Relaxed structures from a DFT study of Te on Al's site at the intrinsic stacking fault on (111) in Al (Fm-3m)

They can include metastable forms, forms that only their symmetry keeps from distorting, and reference structures, such as a clean host or a free molecule. Many lattices were held, and may come from another functional. Learned potentials proposed many of the starting structures, and made any amorphous part.

A periodic cell with the fault and a point defect at one site (131 Al and 1 Te atoms), relaxed in r2SCAN:
132
Lattice="8.4618 -4.8854 0 0 9.7708 0 0 0 25.3872" pbc="T T T"
Al 5.639 -3.256 2.268
Al 1.41 -0.815 2.267
Al 4.232 -0.815 2.267
Al 7.05 -0.813 2.268
Al 0 1.629 2.267
Al 2.821 1.629 2.267
Al 5.643 1.629 2.268
Al 1.41 4.072 2.267
Al 4.232 4.072 2.268
Al 7.051 4.071 2.267
Al 0 6.512 2.268
Al 2.821 6.512 2.268
Al 7.049 -4.07 4.562
Al 5.634 -1.624 4.561
Al 8.459 -1.627 4.562
Al 1.41 0.814 4.559
Al 4.234 0.816 4.562
Al 7.051 0.814 4.571
Al 2.823 3.259 4.562
Al 5.648 3.261 4.561
Al 1.41 5.691 4.561
Al 4.231 5.7 4.571
Al 0 8.139 4.562
Al 2.821 8.139 4.562
Al 0 0 6.849
Al 2.821 0 6.849
Al 1.41 2.443 6.849
Al 7.031 -2.431 6.852
Al 5.633 0.006 6.877
Al 8.461 -0.01 6.877
Al 7.061 2.447 6.877
Al 4.252 2.455 6.852
Al 2.822 4.875 6.877
Al 5.65 4.891 6.877
Al 1.41 7.304 6.852
Al 4.221 7.332 6.877
Al 8.4 -3.221 9.088
Al 2.882 1.664 9.088
Al 1.41 8.885 9.088
Al 5.616 -3.237 9.172
Al 4.209 -0.801 9.188
Al 7.022 -0.802 9.172
Al 5.666 1.648 9.172
Al 1.41 4.045 9.188
Al 4.26 4.083 9.172
Al 7.074 4.084 9.188
Al 0.004 6.483 9.172
Al 2.816 6.483 9.172
Al 5.625 -1.619 11.508
Al 8.397 -1.558 11.507
Te 1.41 0.814 11.474
Al 4.325 0.835 11.507
Al 7.051 0.814 11.504
Al 8.433 3.165 11.507
Al 2.886 3.328 11.507
Al 5.657 3.266 11.508
Al 1.41 5.681 11.508
Al 4.231 5.7 11.504
Al 6.958 5.721 11.507
Al 2.849 8.051 11.507
Al 4.208 -0.801 13.835
Al 1.41 4.045 13.835
Al 7.074 4.084 13.835
Al 5.619 -3.24 13.857
Al 8.415 -3.23 13.92
Al 7.025 -0.803 13.857
Al 5.664 1.646 13.857
Al 2.867 1.656 13.92
Al 4.257 4.082 13.857
Al 0.004 6.486 13.857
Al 2.817 6.486 13.857
Al 1.41 8.902 13.92
Al 5.637 -1.626 16.167
Al 8.458 -1.617 16.179
Al 1.41 0.814 16.17
Al 4.243 0.811 16.179
Al 7.051 0.814 16.17
Al 8.453 3.248 16.179
Al 2.824 3.268 16.179
Al 5.646 3.26 16.167
Al 1.41 5.695 16.167
Al 4.231 5.7 16.17
Al 7.04 5.697 16.179
Al 2.829 8.134 16.179
Al 4.234 -2.444 18.469
Al 7.05 -2.442 18.464
Al 0 0 18.469
Al 2.821 0 18.469
Al 5.644 -0.002 18.469
Al 1.41 2.443 18.469
Al 4.232 2.444 18.464
Al 7.048 2.441 18.469
Al 0 4.889 18.469
Al 2.82 4.889 18.469
Al 5.639 4.883 18.469
Al 1.41 7.327 18.464
Al 1.41 -0.815 20.768
Al 4.233 -0.815 20.767
Al 7.051 -0.813 20.769
Al 0 1.629 20.768
Al 2.821 1.629 20.768
Al 5.642 1.628 20.769
Al 8.461 1.628 20.769
Al 1.41 4.073 20.767
Al 4.231 4.073 20.769
Al 7.05 4.07 20.767
Al 2.822 6.513 20.769
Al 5.64 6.513 20.769
Al 7.051 -4.072 23.063
Al 2.821 -1.628 23.063
Al 5.641 -1.628 23.064
Al 1.41 0.814 23.06
Al 4.231 0.814 23.063
Al 7.051 0.814 23.064
Al 0 3.257 23.063
Al 2.82 3.257 23.063
Al 5.641 3.257 23.064
Al 1.41 5.699 23.064
Al 4.231 5.7 23.064
Al 0 8.142 23.063
Al 4.232 -2.444 25.359
Al 7.05 -2.442 25.358
Al -0.001 0 25.358
Al 2.821 0 25.358
Al 5.643 0 25.359
Al 1.41 2.443 25.358
Al 4.232 2.444 25.358
Al 7.051 2.442 25.359
Al -0.001 4.887 25.359
Al 2.821 4.887 25.359
Al 5.64 4.885 25.359
Al 1.41 7.326 25.358

A periodic cell with the fault and a point defect at one site (131 Al and 1 Te atoms), relaxed in r2SCAN:
132
Lattice="8.4618 -4.8854 0 0 9.7708 0 0 0 25.3872" pbc="T T T"
Al 5.641 -3.257 2.27
Al 8.459 -3.256 2.26
Al 4.232 -0.817 2.26
Al 7.044 -0.81 2.259
Al 2.821 1.628 2.257
Al 5.644 1.629 2.26
Al 1.408 4.073 2.26
Al 4.233 4.073 2.26
Al 7.059 4.075 2.259
Al 0 6.514 2.27
Al 2.821 6.506 2.259
Al 1.41 8.954 2.26
Al 8.442 -1.617 4.548
Al 1.411 0.814 4.543
Al 4.231 0.814 4.543
Al 2.821 3.257 4.543
Al 5.661 3.268 4.548
Al 2.821 8.12 4.548
Al 7.06 -4.066 4.573
Al 5.633 -1.624 4.573
Al 7.043 0.819 4.573
Al 1.41 5.69 4.573
Al 4.231 5.69 4.573
Al 0.009 8.147 4.573
Al 2.821 -0.067 6.786
Al 1.352 2.476 6.786
Al 4.289 2.476 6.786
Al 7.032 -2.427 6.877
Al 0.02 0.012 6.891
Al 5.621 0.012 6.891
Al 8.438 0.009 6.877
Al 7.071 2.459 6.877
Al 2.821 4.862 6.891
Al 5.665 4.895 6.877
Al 1.414 7.303 6.877
Al 4.227 7.303 6.877
Al 5.641 -3.257 9.19
Al 8.367 -3.256 9.195
Al 4.278 -0.897 9.195
Al 7.05 -0.813 9.195
Te 2.821 1.628 9.158
Al 5.736 1.629 9.195
Al 7.053 4.072 9.195
Al 1.362 4.153 9.195
Al 4.279 4.153 9.195
Al 0 6.514 9.19
Al 2.821 6.512 9.195
Al 1.363 8.874 9.195
Al 2.821 -1.604 11.509
Al 5.663 -1.638 11.525
Al 7.071 0.8 11.525
Al 0.021 3.245 11.509
Al 5.62 3.245 11.509
Al 8.44 3.247 11.525
Al 1.413 5.723 11.525
Al 4.229 5.723 11.525
Al 7.032 5.686 11.525
Al 1.367 0.789 11.6
Al 4.274 0.789 11.6
Al 2.821 3.306 11.6
Al 7.058 -0.818 13.848
Al 7.045 4.067 13.848
Al 2.821 6.522 13.848
Al 5.641 -3.257 13.851
Al 8.45 -3.253 13.863
Al 4.233 -0.826 13.863
Al 2.821 1.628 13.86
Al 5.653 1.633 13.863
Al 1.401 4.079 13.863
Al 4.24 4.079 13.863
Al 0 6.514 13.851
Al 1.408 8.945 13.863
Al 5.644 -1.63 16.163
Al 8.46 -1.628 16.166
Al 1.409 0.814 16.168
Al 4.232 0.814 16.168
Al 7.054 0.812 16.163
Al 2.821 3.258 16.168
Al 5.643 3.258 16.166
Al 8.459 3.255 16.163
Al 1.411 5.703 16.163
Al 4.231 5.703 16.163
Al 7.049 5.698 16.163
Al 2.821 8.141 16.166
Al 4.233 -2.444 18.459
Al 7.049 -2.443 18.459
Al 2.821 0 18.46
Al 5.643 -0.001 18.457
Al 1.41 2.443 18.46
Al 4.231 2.443 18.46
Al 7.054 2.442 18.459
Al -0.001 4.888 18.459
Al 2.821 4.888 18.457
Al 5.642 4.888 18.459
Al 8.46 4.884 18.457
Al 1.409 7.327 18.459
Al 5.641 -3.257 20.761
Al 1.41 -0.814 20.759
Al 4.232 -0.814 20.759
Al 7.052 -0.814 20.76
Al 0 1.628 20.759
Al 2.821 1.628 20.756
Al 5.641 1.628 20.759
Al 1.411 4.072 20.759
Al 4.23 4.072 20.759
Al 7.051 4.071 20.76
Al 0 6.514 20.761
Al 2.821 6.514 20.76
Al 5.642 -1.63 23.054
Al 8.461 -1.628 23.054
Al 1.409 0.814 23.052
Al 4.232 0.814 23.052
Al 7.053 0.814 23.054
Al 2.821 3.258 23.052
Al 5.642 3.258 23.054
Al 8.461 3.256 23.054
Al 1.41 5.701 23.054
Al 4.231 5.701 23.054
Al 7.05 5.699 23.054
Al 2.821 8.141 23.054
Al 2.821 -0.001 25.35
Al 5.642 -0.001 25.35
Al 1.41 2.443 25.35
Al 4.231 2.443 25.35
Al 2.821 4.887 25.35
Al 8.461 4.885 25.35
Al 4.232 -2.444 25.352
Al 7.05 -2.443 25.352
Al 7.053 2.443 25.352
Al 0 4.887 25.352
Al 5.642 4.887 25.352
Al 1.409 7.327 25.352

A periodic cell with the fault and a point defect at one site (131 Al and 1 Te atoms), relaxed in r2SCAN:
132
Lattice="8.4618 -4.8854 0 0 9.7708 0 0 0 25.3872" pbc="T T T"
Al 5.625 -3.248 2.249
Al 1.409 -0.814 2.241
Al 0 1.627 2.241
Al 2.836 1.638 2.249
Al 7.052 4.072 2.241
Al 0 6.496 2.249
Al 4.224 -0.811 2.268
Al 7.052 -0.822 2.268
Al 5.648 1.633 2.268
Al 1.41 4.063 2.268
Al 4.238 4.075 2.268
Al 2.814 6.518 2.268
Al 7 -4.041 4.489
Al 1.462 0.844 4.489
Al 0 8.083 4.489
Al 2.8 -1.617 4.585
Al 5.619 -1.619 4.569
Al 4.25 0.829 4.569
Al 7.054 0.79 4.569
Al 0 3.233 4.585
Al 2.843 3.266 4.569
Al 5.662 3.269 4.585
Al 1.407 5.676 4.569
Al 4.212 5.714 4.569
Al 4.23 -2.442 6.891
Al 7.004 -2.361 6.891
Te 0 0 6.91
Al 2.915 0 6.891
Al 5.641 0 6.889
Al 4.232 2.443 6.891
Al 7.005 2.361 6.891
Al 1.458 2.524 6.891
Al 0 4.884 6.891
Al 2.821 4.885 6.889
Al 5.547 4.886 6.891
Al 1.457 7.246 6.891
Al 5.661 -3.269 9.192
Al 4.253 -0.83 9.206
Al 7.054 -0.787 9.206
Al 2.8 1.617 9.192
Al 5.617 1.617 9.206
Al 1.408 4.098 9.206
Al 4.209 4.056 9.206
Al 0 6.537 9.192
Al 2.845 6.502 9.206
Al 1.469 -0.848 9.295
Al 0 1.696 9.295
Al 6.993 4.037 9.295
Al 7.05 -4.07 11.549
Al 2.839 -1.639 11.538
Al 5.647 -1.632 11.515
Al 1.412 0.815 11.549
Al 4.225 0.811 11.515
Al 7.052 0.821 11.515
Al 5.622 3.246 11.538
Al 0 3.279 11.538
Al 2.815 3.253 11.515
Al 1.41 5.706 11.515
Al 4.237 5.697 11.515
Al 0 8.141 11.549
Al 5.638 -3.255 13.846
Al 4.235 -0.813 13.845
Al 7.048 -0.811 13.845
Al 2.824 1.63 13.846
Al 5.64 1.624 13.845
Al 1.413 4.074 13.845
Al 4.227 4.072 13.845
Al 0 6.51 13.846
Al 2.822 6.51 13.845
Al 1.412 -0.815 13.858
Al 0 1.631 13.858
Al 7.049 4.07 13.858
Al 7.05 -4.071 16.158
Al 2.823 -1.63 16.155
Al 5.641 -1.627 16.156
Al 1.411 0.815 16.158
Al 4.233 0.814 16.156
Al 7.05 0.813 16.156
Al 0 3.26 16.155
Al 2.821 3.259 16.156
Al 5.639 3.255 16.155
Al 1.412 5.698 16.156
Al 4.229 5.699 16.156
Al 0 8.141 16.158
Al 0 0 18.449
Al 4.231 -2.443 18.451
Al 7.052 -2.442 18.451
Al 2.821 -0.001 18.451
Al 5.641 0 18.452
Al 1.41 2.443 18.451
Al 4.231 2.443 18.451
Al 7.051 2.443 18.451
Al 0 4.886 18.451
Al 2.821 4.885 18.452
Al 5.641 4.885 18.451
Al 1.411 7.328 18.451
Al 5.64 -3.256 20.75
Al 1.411 -0.815 20.75
Al 0 1.63 20.75
Al 2.822 1.629 20.75
Al 7.05 4.071 20.75
Al 0 6.512 20.75
Al 4.233 -0.815 20.75
Al 7.051 -0.813 20.75
Al 5.64 1.627 20.75
Al 1.411 4.073 20.75
Al 4.229 4.071 20.75
Al 2.822 6.513 20.75
Al 7.051 -4.071 23.046
Al 2.822 -1.629 23.047
Al 5.641 -1.627 23.047
Al 1.411 0.814 23.046
Al 4.233 0.814 23.047
Al 7.05 0.813 23.047
Al 0 3.259 23.047
Al 2.821 3.259 23.047
Al 5.64 3.256 23.047
Al 1.412 5.698 23.047
Al 4.229 5.699 23.047
Al 0 8.142 23.046
Al 4.225 -2.439 25.342
Al 7.049 -2.441 25.343
Al 0 0 25.341
Al 2.823 0.001 25.343
Al 1.413 2.445 25.343
Al 4.237 2.446 25.342
Al 7.051 2.44 25.343
Al 0 4.878 25.342
Al 5.638 4.887 25.343
Al 1.411 7.325 25.343
Al 5.641 0 25.353
Al 2.821 4.885 25.353

A periodic cell with the fault and a point defect at one site (131 Al and 1 Te atoms), relaxed in r2SCAN:
132
Lattice="8.4618 -4.8854 0 0 9.7708 0 0 0 25.3872" pbc="T T T"
Al 5.641 -3.257 2.281
Al 8.367 -3.257 2.28
Al 4.279 -0.896 2.28
Al 7.052 -0.815 2.281
Te 2.821 1.628 2.28
Al 5.736 1.628 2.28
Al 7.051 4.071 2.281
Al 1.363 4.153 2.28
Al 4.278 4.153 2.28
Al 0 6.514 2.281
Al 2.821 6.514 2.281
Al 1.363 8.875 2.28
Al 2.821 -1.605 4.584
Al 5.664 -1.638 4.599
Al 7.071 0.8 4.599
Al 0.02 3.245 4.584
Al 5.621 3.245 4.584
Al 8.439 3.247 4.599
Al 1.413 5.724 4.599
Al 4.228 5.724 4.599
Al 7.032 5.685 4.599
Al 1.357 0.784 4.682
Al 4.284 0.784 4.682
Al 2.821 3.318 4.682
Al 4.231 -2.435 6.905
Al 7.058 -2.446 6.905
Al 2.821 0 6.931
Al 5.657 -0.009 6.923
Al 1.411 2.443 6.931
Al 4.231 2.443 6.931
Al 7.045 2.439 6.905
Al 0.006 4.882 6.905
Al 2.821 4.904 6.923
Al 5.635 4.882 6.905
Al 8.446 4.876 6.923
Al 1.411 7.335 6.905
Al 5.641 -3.257 9.204
Al 8.458 -3.258 9.213
Al 4.233 -0.817 9.213
Al 7.058 -0.818 9.214
Al 2.821 1.628 9.216
Al 5.645 1.628 9.213
Al 1.409 4.074 9.213
Al 4.232 4.074 9.213
Al 7.045 4.068 9.214
Al 0 6.514 9.204
Al 2.821 6.521 9.214
Al 1.408 8.954 9.213
Al 5.643 -1.63 11.518
Al 8.46 -1.628 11.517
Al 1.41 0.814 11.518
Al 4.231 0.814 11.518
Al 7.054 0.813 11.518
Al 2.821 3.257 11.518
Al 5.643 3.258 11.517
Al 8.46 3.255 11.518
Al 1.41 5.702 11.518
Al 4.231 5.702 11.518
Al 7.049 5.699 11.518
Al 2.821 8.141 11.517
Al 5.641 -3.257 13.837
Al 1.41 -0.814 13.837
Al 4.231 -0.814 13.837
Al 7.051 -0.814 13.837
Al 0 1.628 13.837
Al 2.821 1.628 13.833
Al 5.641 1.628 13.837
Al 1.41 4.071 13.837
Al 4.231 4.071 13.837
Al 7.052 4.071 13.837
Al 0 6.514 13.837
Al 2.821 6.514 13.837
Al 5.642 -1.63 16.141
Al 8.461 -1.628 16.141
Al 1.409 0.814 16.14
Al 4.232 0.814 16.14
Al 7.053 0.814 16.141
Al 2.821 3.258 16.14
Al 5.642 3.257 16.141
Al 8.461 3.255 16.141
Al 1.409 5.701 16.141
Al 4.232 5.701 16.141
Al 7.049 5.699 16.141
Al 2.821 8.141 16.141
Al 4.232 -2.444 18.435
Al 7.05 -2.443 18.435
Al 2.821 -0.001 18.434
Al 5.643 -0.001 18.435
Al 1.409 2.443 18.434
Al 4.232 2.443 18.434
Al 7.053 2.443 18.435
Al 0 4.887 18.435
Al 2.821 4.887 18.435
Al 5.642 4.887 18.435
Al 8.46 4.885 18.435
Al 1.409 7.327 18.435
Al 5.641 -3.257 20.744
Al 8.459 -3.256 20.734
Al 4.231 -0.817 20.734
Al 7.046 -0.811 20.733
Al 2.821 1.628 20.732
Al 5.644 1.63 20.734
Al 1.408 4.073 20.734
Al 4.234 4.073 20.734
Al 7.057 4.074 20.733
Al 0 6.514 20.744
Al 2.821 6.507 20.733
Al 1.41 8.953 20.734
Al 7.059 -4.068 23.044
Al 5.634 -1.624 23.044
Al 8.445 -1.619 23.026
Al 1.411 0.815 23.018
Al 4.23 0.815 23.018
Al 7.044 0.818 23.044
Al 2.821 3.256 23.018
Al 5.658 3.267 23.026
Al 1.411 5.691 23.044
Al 4.23 5.691 23.044
Al 0.007 8.147 23.044
Al 2.821 8.123 23.026
Al 7.032 -2.428 25.346
Al 2.821 -0.061 25.265
Al 8.44 0.01 25.346
Al 1.358 2.473 25.265
Al 4.284 2.473 25.265
Al 7.071 2.457 25.346
Al 5.663 4.895 25.346
Al 1.413 7.304 25.346
Al 4.228 7.304 25.346
Al 0.02 0.012 25.362
Al 5.621 0.012 25.362
Al 2.821 4.862 25.362

A periodic cell with the fault and a point defect at one site (131 Al and 1 Te atoms), relaxed in r2SCAN:
132
Lattice="8.4618 -4.8854 0 0 9.7708 0 0 0 25.3872" pbc="T T T"
Al 5.662 -3.269 2.281
Al 4.25 -0.828 2.297
Al 7.054 -0.79 2.297
Al 2.8 1.617 2.281
Al 5.619 1.619 2.297
Al 1.408 4.095 2.297
Al 4.211 4.057 2.297
Al 0 6.537 2.281
Al 2.843 6.504 2.297
Al 1.463 -0.845 2.377
Al 0 1.69 2.377
Al 6.998 4.041 2.377
Al 7.052 -4.071 4.624
Al 2.837 -1.638 4.616
Al 5.648 -1.633 4.597
Al 1.41 0.814 4.624
Al 4.224 0.81 4.597
Al 7.052 0.823 4.597
Al 5.625 3.248 4.616
Al 0 3.276 4.616
Al 2.813 3.253 4.597
Al 1.41 5.708 4.597
Al 4.238 5.696 4.597
Al 0 8.143 4.624
Al 4.237 -2.446 6.913
Al 7.051 -2.44 6.912
Al 0 0 6.915
Al 2.823 -0.001 6.912
Al 5.641 0 6.903
Al 1.41 2.445 6.912
Al 4.225 2.439 6.913
Al 7.049 2.441 6.912
Al 0 4.893 6.913
Al 2.821 4.885 6.903
Al 5.639 4.884 6.912
Al 1.412 7.327 6.912
Al 5.64 -3.256 9.204
Al 1.411 -0.815 9.205
Al 4.232 -0.815 9.204
Al 7.051 -0.813 9.204
Al 0 1.629 9.205
Al 2.821 1.629 9.204
Al 5.64 1.628 9.204
Al 1.411 4.073 9.204
Al 4.23 4.071 9.204
Al 7.051 4.071 9.205
Al 0 6.513 9.204
Al 2.822 6.513 9.204
Al 7.051 -4.071 11.512
Al 2.821 -1.629 11.511
Al 5.64 -1.628 11.511
Al 1.411 0.815 11.512
Al 4.232 0.815 11.511
Al 7.051 0.813 11.511
Al 0 3.257 11.511
Al 2.822 3.258 11.511
Al 5.641 3.257 11.511
Al 1.411 5.698 11.511
Al 4.23 5.7 11.511
Al 0 8.142 11.512
Al 5.641 -3.257 13.827
Al 1.411 -0.814 13.826
Al 4.232 -0.815 13.827
Al 7.051 -0.813 13.827
Al 0 1.629 13.826
Al 2.821 1.629 13.827
Al 5.64 1.628 13.827
Al 1.411 4.072 13.827
Al 4.23 4.071 13.827
Al 7.051 4.071 13.826
Al 0 6.513 13.827
Al 2.822 6.513 13.827
Al 7.051 -4.071 16.133
Al 2.821 -1.629 16.134
Al 5.64 -1.628 16.134
Al 1.411 0.815 16.133
Al 4.232 0.815 16.134
Al 7.051 0.813 16.134
Al 0 3.258 16.134
Al 2.822 3.258 16.134
Al 5.64 3.256 16.134
Al 1.411 5.698 16.134
Al 4.23 5.7 16.134
Al 0 8.142 16.133
Al 4.225 -2.439 18.425
Al 7.049 -2.441 18.426
Al 0 0 18.423
Al 2.823 0.001 18.426
Al 5.641 0 18.435
Al 1.412 2.444 18.426
Al 4.237 2.446 18.425
Al 7.051 2.44 18.426
Al 0 4.878 18.425
Al 2.821 4.885 18.435
Al 5.639 4.887 18.426
Al 1.41 7.325 18.426
Al 5.625 -3.248 20.722
Al 1.41 -0.814 20.714
Al 4.224 -0.81 20.741
Al 7.052 -0.823 20.741
Al 0 1.628 20.714
Al 2.837 1.638 20.722
Al 5.648 1.633 20.741
Al 1.41 4.063 20.741
Al 4.238 4.075 20.741
Al 7.052 4.071 20.714
Al 0 6.495 20.722
Al 2.813 6.518 20.741
Al 6.998 -4.041 22.961
Al 5.619 -1.619 23.041
Al 1.463 0.845 22.961
Al 4.25 0.828 23.041
Al 7.054 0.79 23.041
Al 2.843 3.267 23.041
Al 1.408 5.676 23.041
Al 4.211 5.714 23.041
Al 0 8.081 22.961
Al 2.8 -1.617 23.057
Al 0 3.233 23.057
Al 5.662 3.269 23.057
Al 4.231 -2.443 25.363
Al 7.005 -2.362 25.363
Te 0 0 25.363
Al 2.914 0 25.363
Al 5.641 0 25.363
Al 4.231 2.443 25.363
Al 7.005 2.362 25.363
Al 1.457 2.524 25.363
Al 0 4.885 25.363
Al 2.821 4.885 25.363
Al 5.548 4.885 25.363
Al 1.457 7.247 25.363
